Relaxed structures: CdBr2 on Bi2Se3

In the stack, the two sheets are strained by up to about 3% to share a cell.

The stack (Bi14Br14Cd7Se21), relaxed in r2SCAN+rVV10:
56
Lattice="10.7371 0 0 -5.3686 9.2986 0 0 0 27.6114" pbc="T T F"
Se 0 0 6.944
Se 6.902 1.328 6.943
Se 3.068 2.658 6.944
Se -0.766 3.984 6.944
Se 6.136 5.314 6.944
Se 2.3 6.643 6.944
Se -1.535 7.97 6.944
Bi 4.603 0.887 8.536
Bi 0.766 2.215 8.534
Bi 7.668 3.542 8.536
Bi 3.835 4.869 8.535
Bi 0 6.2 8.535
Bi -3.834 7.527 8.532
Bi 3.066 8.856 8.534
Se 2.298 0.446 10.506
Se 9.202 1.767 10.502
Se 5.37 3.101 10.496
Se 1.534 4.429 10.505
Se -2.299 5.756 10.504
Se 4.604 7.085 10.507
Se 0.764 8.413 10.501
Bi 6.901 1.329 12.478
Bi 3.071 2.656 12.472
Bi -0.77 3.979 12.461
Bi 6.137 5.314 12.475
Bi 2.305 6.646 12.462
Bi -1.54 7.975 12.468
Bi -5.368 9.297 12.476
Se -0.008 6.194 14.035
Se 4.598 0.886 14.073
Se 0.783 2.214 14.059
Se 7.672 3.533 14.069
Se 3.839 4.883 14.06
Se -3.839 7.521 14.073
Se 3.06 8.864 14.068
Br 6.454 1.057 17.484
Br -0.474 2.386 17.502
Br 3.371 3.695 17.501
Br 7.21 5.054 17.491
Br 0.32 6.374 17.534
Br 4.155 7.687 17.489
Br -2.755 9.032 17.485
Cd 0.311 0.167 19.032
Cd 4.147 1.494 19.03
Cd 7.976 2.828 19.032
Cd 1.077 4.149 19.044
Cd 4.911 5.483 19.033
Cd -1.998 6.815 19.039
Cd 1.849 8.146 19.038
Br 8.747 0.608 20.57
Br 1.841 1.938 20.572
Br 5.681 3.27 20.566
Br -1.226 4.597 20.573
Br 2.618 5.925 20.573
Br 6.447 7.258 20.572
Br -0.459 8.589 20.571
